Relaxed structures: Pm-3m HfRu(111) on C2/c VS4(11-1)

4 cells of HfRu(111) on 1 of VS4(11-1), with [1-21] along [1-10]; the film is strained by +4.7% and −1.8% in the plane and −0.9% along its normal. The learned potential PET-MAD placed the film on the substrate, for up to three pairs of terminations. DFT then relaxed up to 6 Å on each side of the interface, with the rest of the substrate held and the rest of the film rigid, and the same atoms of each slab alone.

The interface (28 Hf, 28 Ru, 64 S and 16 V atoms), relaxed in r2SCAN+rVV10:
136
Lattice="8.1908 0 0 0.3857 9.0158 0 0 0 48" pbc="T T F"
S 1.699 1.77 7.051
S 8.234 4.47 7.057
S 4.492 8.752 7.082
S 3.173 3.031 7.637
S 5.238 5.632 7.696
S 7.129 3.146 8.121
S 3.028 7.844 8.151
S 7.676 7.788 8.161
V 2.952 1.054 8.931
V 1.176 3.146 8.915
V 7.258 5.567 8.922
V 5.439 7.631 8.944
S 5.195 1.031 9.726
S 1.483 5.374 9.7
S 5.028 5.406 9.699
S 0.947 1.178 10.217
S 7.475 7.574 10.166
S 2.447 2.432 10.783
S 8.229 4.449 10.779
S 4.455 8.747 10.8
S 5.953 3.006 12.61
S 3.532 5.01 12.606
S 1.911 7.703 12.596
S 5.022 6.271 13.147
S 7.114 8.906 13.204
S 0.982 2.04 13.723
S 4.524 2.079 13.688
S 0.79 6.423 13.677
V 6.931 1.88 14.47
V 4.821 4.316 14.468
V 3.043 6.401 14.458
V 0.933 8.836 14.456
S 7.073 4.293 15.249
S 3.339 8.638 15.238
S 6.882 8.676 15.203
S 0.749 1.81 15.722
S 2.841 4.446 15.779
S 5.952 3.013 16.33
S 4.332 5.707 16.32
S 1.911 7.71 16.316
S 3.461 1.954 18.22
S 7.888 6.273 18.234
S 5.467 8.276 18.23
S 6.571 0.521 18.771
S 0.473 3.157 18.828
S 2.339 0.674 19.302
S 2.917 5.306 19.347
S 6.459 5.345 19.312
V 4.592 0.651 20.082
V 2.482 3.087 20.08
V 0.675 5.146 20.094
V 6.756 7.582 20.093
S 0.24 2.927 20.827
S 4.889 2.888 20.862
S 0.818 7.559 20.873
S 2.684 5.077 21.346
S 4.777 7.712 21.404
S 3.46 1.96 21.94
S 6.266 8.973 21.944
S 7.887 6.279 21.954
S 5.235 5.243 23.658
S 7.154 2.489 23.847
S 1.154 0.34 24.073
S 0.227 3.845 24.707
S 3.963 4.043 24.705
S 4.661 8.369 24.907
V 6.157 3.92 25.436
S 8.393 8.571 25.43
V 4.495 6.238 25.614
V 8.238 1.784 25.912
V 2.682 8.622 25.873
S 2.338 6.402 26.308
S 2.397 1.755 26.66
S 5.899 2.04 26.722
S 6.291 5.691 26.86
S 0.824 4.424 28.08
S 8.008 1.474 28.528
S 4.174 7.974 28.531
Hf 6.582 3.784 28.568
S 8.067 7.548 28.653
S 4.134 4.291 28.901
Hf 2.106 6.448 28.932
Hf 5.799 0.343 29.022
Hf 2.07 2.439 29.094
Ru 0.942 9.013 30.22
Ru 4.655 2.281 30.299
Ru 4.857 6.401 30.257
Ru 0.631 4.433 30.387
Hf 7.51 6.633 30.934
Hf 3.533 8.932 30.892
Hf 7.371 2.211 31.113
Hf 3.273 4.464 31.282
Ru 6.252 8.922 31.915
Ru 1.9 2.172 32.034
Ru 2.066 6.707 31.989
Ru 6.108 4.41 32.064
Hf 4.618 2.133 32.929
Hf 4.831 6.707 32.872
Hf 0.825 8.907 32.871
Hf 0.578 4.432 33.007
Ru 7.543 6.685 33.835
Ru 3.555 8.913 33.828
Ru 7.359 2.126 33.854
Ru 3.354 4.408 33.908
Hf 1.906 2.14 34.752
Hf 6.098 4.394 34.752
Hf 2.099 6.648 34.752
Hf 6.291 8.902 34.752
Ru 4.637 2.14 35.673
Ru 0.638 4.394 35.673
Ru 4.83 6.648 35.673
Ru 0.831 8.902 35.673
Hf 7.384 2.126 36.638
Hf 3.385 4.38 36.638
Hf 7.576 6.634 36.638
Hf 3.577 8.888 36.638
Ru 1.935 2.117 37.52
Ru 6.127 4.371 37.52
Ru 2.128 6.625 37.52
Ru 6.319 8.879 37.52
Hf 4.675 2.108 38.474
Hf 0.676 4.362 38.474
Hf 4.868 6.616 38.474
Hf 0.869 8.87 38.474
Ru 7.405 2.11 39.328
Ru 3.406 4.364 39.328
Ru 7.598 6.618 39.328
Ru 3.599 8.872 39.328
Hf 1.973 2.086 40.291
Hf 6.165 4.34 40.291
Hf 2.166 6.594 40.291
Hf 6.358 8.848 40.291
Ru 4.686 2.101 40.946
Ru 0.687 4.355 40.946
Ru 4.879 6.609 40.946
Ru 0.88 8.863 40.946

The slab of C2/c VS4(11-1) alone (64 S and 16 V atoms), relaxed in r2SCAN+rVV10:
80
Lattice="8.1908 0 0 0.3857 9.0158 0 0 0 33.6" pbc="T T F"
S 1.699 1.77 6.577
S 8.234 4.47 6.582
S 4.492 8.752 6.607
S 3.173 3.031 7.163
S 5.238 5.632 7.222
S 7.129 3.146 7.647
S 3.028 7.844 7.677
S 7.676 7.788 7.687
V 1.176 3.146 8.441
V 7.258 5.567 8.448
V 2.952 1.054 8.457
V 5.439 7.631 8.47
S 1.483 5.374 9.226
S 5.028 5.406 9.225
S 5.195 1.031 9.252
S 0.947 1.178 9.743
S 7.475 7.574 9.692
S 2.447 2.432 10.309
S 8.229 4.449 10.305
S 4.455 8.747 10.326
S 5.953 3.006 12.136
S 3.532 5.01 12.132
S 1.911 7.703 12.122
S 5.022 6.271 12.673
S 7.114 8.906 12.73
S 0.982 2.04 13.249
S 4.524 2.079 13.214
S 0.79 6.423 13.203
V 6.931 1.88 13.996
V 4.821 4.316 13.994
V 3.043 6.401 13.984
V 0.933 8.836 13.982
S 6.882 8.676 14.729
S 7.073 4.293 14.775
S 3.339 8.638 14.764
S 0.749 1.81 15.248
S 2.841 4.446 15.305
S 4.332 5.707 15.846
S 1.911 7.71 15.842
S 5.952 3.013 15.856
S 3.461 1.954 17.746
S 7.888 6.273 17.76
S 5.467 8.276 17.756
S 6.571 0.521 18.297
S 0.473 3.157 18.354
S 2.339 0.674 18.828
S 6.459 5.345 18.838
S 2.917 5.306 18.873
V 4.592 0.651 19.608
V 2.482 3.087 19.606
V 0.675 5.146 19.62
V 6.756 7.582 19.619
S 0.24 2.927 20.353
S 4.889 2.888 20.388
S 0.818 7.559 20.399
S 2.684 5.077 20.872
S 4.777 7.712 20.93
S 3.46 1.96 21.466
S 7.887 6.279 21.48
S 6.266 8.973 21.47
S 1.197 0.524 23.328
S 6.968 2.528 23.33
S 5.344 5.223 23.314
S 0.264 3.792 23.889
S 2.336 6.412 23.94
S 4.215 3.932 24.386
S 4.786 8.569 24.44
S 8.332 8.611 24.401
V 8.246 1.83 25.197
V 6.466 3.912 25.183
V 4.358 6.351 25.175
V 2.547 8.413 25.192
S 2.124 6.198 25.945
S 2.301 1.81 25.989
S 6.762 6.15 25.969
S 4.556 8.339 26.442
S 6.266 1.947 26.491
S 5.319 5.219 27.035
S 1.18 0.51 27.059
S 7.743 3.217 27.052

The strained slab of Pm-3m HfRu(111) alone (28 Hf and 28 Ru atoms), relaxed in r2SCAN+rVV10:
56
Lattice="8.1908 0 0 0.3857 9.0158 0 0 0 25.6" pbc="T T F"
Hf 1.87 2.209 7.026
Hf 6.061 4.462 7.026
Hf 2.063 6.717 7.026
Hf 6.256 8.97 7.026
Ru 4.651 2.186 7.916
Ru 0.652 4.44 7.915
Ru 4.844 6.694 7.916
Ru 0.845 8.948 7.916
Hf 7.375 2.186 8.674
Hf 3.375 4.439 8.674
Hf 7.567 6.693 8.674
Hf 3.568 8.947 8.674
Ru 1.924 2.176 9.633
Ru 6.115 4.43 9.633
Ru 2.117 6.684 9.633
Ru 6.309 8.938 9.633
Hf 4.662 2.171 10.569
Hf 0.663 4.425 10.57
Hf 4.855 6.679 10.569
Hf 0.856 8.933 10.569
Ru 7.404 2.159 11.494
Ru 3.406 4.413 11.495
Ru 7.597 6.667 11.495
Ru 3.598 8.921 11.495
Hf 1.957 2.147 12.407
Hf 6.149 4.401 12.407
Hf 2.15 6.655 12.407
Hf 6.341 8.909 12.407
Ru 4.687 2.147 13.328
Ru 0.688 4.401 13.328
Ru 4.88 6.655 13.328
Ru 0.881 8.909 13.328
Hf 7.434 2.133 14.292
Hf 3.435 4.387 14.292
Hf 7.627 6.641 14.292
Hf 3.628 8.895 14.292
Ru 1.985 2.124 15.175
Ru 6.177 4.378 15.175
Ru 2.178 6.632 15.175
Ru 6.37 8.886 15.175
Hf 4.725 2.116 16.129
Hf 0.726 4.37 16.129
Hf 4.918 6.624 16.129
Hf 0.919 8.878 16.129
Ru 7.456 2.117 16.983
Ru 3.457 4.371 16.983
Ru 7.648 6.625 16.983
Ru 3.649 8.879 16.983
Hf 2.024 2.094 17.945
Hf 6.216 4.348 17.945
Hf 2.217 6.602 17.945
Hf 6.408 8.856 17.945
Ru 4.736 2.109 18.6
Ru 0.737 4.363 18.6
Ru 4.929 6.617 18.6
Ru 0.93 8.87 18.6

The interface (28 Hf, 28 Ru, 64 S and 16 V atoms), relaxed in r2SCAN+rVV10:
136
Lattice="8.1908 0 0 0.3857 9.0158 0 0 0 48" pbc="T T F"
S 1.699 1.77 7.322
S 8.234 4.47 7.328
S 4.492 8.752 7.353
S 3.173 3.031 7.909
S 5.238 5.632 7.967
S 7.129 3.146 8.392
S 3.028 7.844 8.423
S 7.676 7.788 8.432
V 2.952 1.054 9.203
V 1.176 3.146 9.187
V 7.258 5.567 9.194
V 5.439 7.631 9.215
S 5.195 1.031 9.998
S 1.483 5.374 9.972
S 5.028 5.406 9.971
S 7.475 7.574 10.438
S 0.947 1.178 10.488
S 2.447 2.432 11.054
S 8.229 4.449 11.05
S 4.455 8.747 11.072
S 5.953 3.006 12.882
S 3.532 5.01 12.878
S 1.911 7.703 12.868
S 5.022 6.271 13.418
S 7.114 8.906 13.476
S 0.79 6.423 13.949
S 0.982 2.04 13.994
S 4.524 2.079 13.96
V 6.931 1.88 14.742
V 4.821 4.316 14.74
V 3.043 6.401 14.729
V 0.933 8.836 14.727
S 7.073 4.293 15.52
S 3.339 8.638 15.509
S 6.882 8.676 15.475
S 0.749 1.81 15.993
S 2.841 4.446 16.051
S 5.952 3.013 16.602
S 4.332 5.707 16.591
S 1.911 7.71 16.587
S 3.461 1.954 18.492
S 7.888 6.273 18.506
S 5.467 8.276 18.502
S 6.571 0.521 19.042
S 0.473 3.157 19.1
S 2.339 0.674 19.573
S 2.917 5.306 19.619
S 6.459 5.345 19.584
V 4.592 0.651 20.353
V 2.482 3.087 20.352
V 0.675 5.146 20.366
V 6.756 7.582 20.364
S 0.24 2.927 21.099
S 4.889 2.888 21.134
S 0.818 7.559 21.144
S 2.684 5.077 21.618
S 4.777 7.712 21.675
S 3.46 1.96 22.212
S 7.887 6.279 22.226
S 6.266 8.973 22.215
S 5.173 5.335 24.177
S 6.789 2.766 24.342
S 2.196 6.823 24.441
S 1.02 1.032 24.503
S 4.46 8.595 24.938
S 8.174 4.088 25.01
S 3.934 4.141 25.257
S 8.212 8.956 25.503
V 4.036 6.534 25.898
V 6.107 4.154 26.119
V 2.403 8.553 26.078
V 7.883 2.171 26.347
S 1.727 6.32 26.356
S 6.337 6.29 26.818
S 5.64 1.925 27.167
S 1.833 1.785 27.33
S 4.013 8.214 27.616
S 7.954 3.801 28.244
S 3.859 5.111 28.385
S 8.299 7.893 28.471
Ru 6.205 5.193 28.948
Ru 6.527 0.65 29.001
Ru 2.539 3.335 29.026
Ru 2.321 7.646 29.085
Hf 5.017 2.954 29.516
Hf 0.902 0.959 29.588
Hf 1.06 5.421 29.688
Hf 5.273 7.693 29.683
Ru 7.74 3.153 30.63
Ru 3.803 5.425 30.711
Ru 3.62 0.874 30.767
Ru 7.967 7.587 30.763
Hf 6.366 0.899 31.591
Hf 2.356 3.126 31.59
Hf 6.512 5.38 31.605
Hf 2.545 7.672 31.638
Ru 0.873 0.894 32.522
Ru 5.089 3.132 32.518
Ru 1.078 5.377 32.514
Ru 5.29 7.628 32.531
Hf 3.646 0.879 33.426
Hf 7.828 3.123 33.435
Hf 3.817 5.367 33.456
Hf 8.005 7.633 33.468
Ru 6.371 0.858 34.356
Ru 2.372 3.111 34.356
Ru 6.564 5.365 34.356
Ru 2.565 7.619 34.356
Hf 0.91 0.858 35.277
Hf 5.102 3.111 35.277
Hf 1.103 5.365 35.277
Hf 5.295 7.619 35.277
Ru 3.659 0.842 36.217
Ru 7.851 3.096 36.217
Ru 3.852 5.35 36.217
Ru 8.044 7.604 36.217
Hf 6.398 0.835 37.149
Hf 2.399 3.089 37.149
Hf 6.591 5.343 37.149
Hf 2.592 7.597 37.149
Ru 0.948 0.828 38.075
Ru 5.139 3.082 38.075
Ru 1.14 5.336 38.075
Ru 5.332 7.59 38.075
Hf 3.691 0.814 39.045
Hf 7.883 3.068 39.045
Hf 3.884 5.322 39.045
Hf 8.075 7.576 39.045
Ru 6.421 0.815 39.788
Ru 2.422 3.069 39.788
Ru 6.614 5.323 39.788
Ru 2.615 7.577 39.788
Hf 1.012 0.77 40.692
Hf 5.203 3.024 40.692
Hf 1.204 5.278 40.692
Hf 5.396 7.532 40.692

The strained slab of Pm-3m HfRu(111) alone (28 Hf and 28 Ru atoms), relaxed in r2SCAN+rVV10:
56
Lattice="8.1908 0 0 0.3857 9.0158 0 0 0 25.6" pbc="T T F"
Ru 6.328 0.875 7.019
Ru 2.326 3.126 7.019
Ru 6.522 5.379 7.019
Ru 2.526 7.635 7.019
Hf 0.863 0.885 7.674
Hf 5.055 3.141 7.674
Hf 1.057 5.394 7.674
Hf 5.25 7.648 7.674
Ru 3.61 0.872 8.624
Ru 7.802 3.126 8.624
Ru 3.803 5.38 8.624
Ru 7.995 7.634 8.623
Hf 6.341 0.869 9.486
Hf 2.342 3.123 9.486
Hf 6.534 5.377 9.486
Hf 2.535 7.631 9.486
Ru 0.895 0.862 10.438
Ru 5.086 3.116 10.438
Ru 1.088 5.37 10.438
Ru 5.28 7.624 10.438
Hf 3.632 0.855 11.328
Hf 7.823 3.108 11.329
Hf 3.824 5.362 11.329
Hf 8.016 7.616 11.329
Ru 6.376 0.844 12.266
Ru 2.377 3.098 12.266
Ru 6.569 5.352 12.266
Ru 2.57 7.606 12.266
Hf 0.916 0.844 13.187
Hf 5.108 3.098 13.187
Hf 1.109 5.352 13.187
Hf 5.301 7.606 13.187
Ru 3.665 0.828 14.127
Ru 7.857 3.082 14.127
Ru 3.858 5.336 14.127
Ru 8.05 7.59 14.127
Hf 6.404 0.821 15.059
Hf 2.405 3.075 15.059
Hf 6.596 5.329 15.059
Hf 2.598 7.583 15.059
Ru 0.953 0.814 15.986
Ru 5.145 3.068 15.986
Ru 1.146 5.322 15.986
Ru 5.338 7.576 15.986
Hf 3.696 0.801 16.955
Hf 7.888 3.055 16.955
Hf 3.889 5.309 16.955
Hf 8.081 7.563 16.955
Ru 6.426 0.801 17.698
Ru 2.428 3.055 17.698
Ru 6.619 5.309 17.698
Ru 2.62 7.563 17.698
Hf 1.017 0.756 18.602
Hf 5.209 3.01 18.602
Hf 1.21 5.264 18.602
Hf 5.402 7.518 18.602
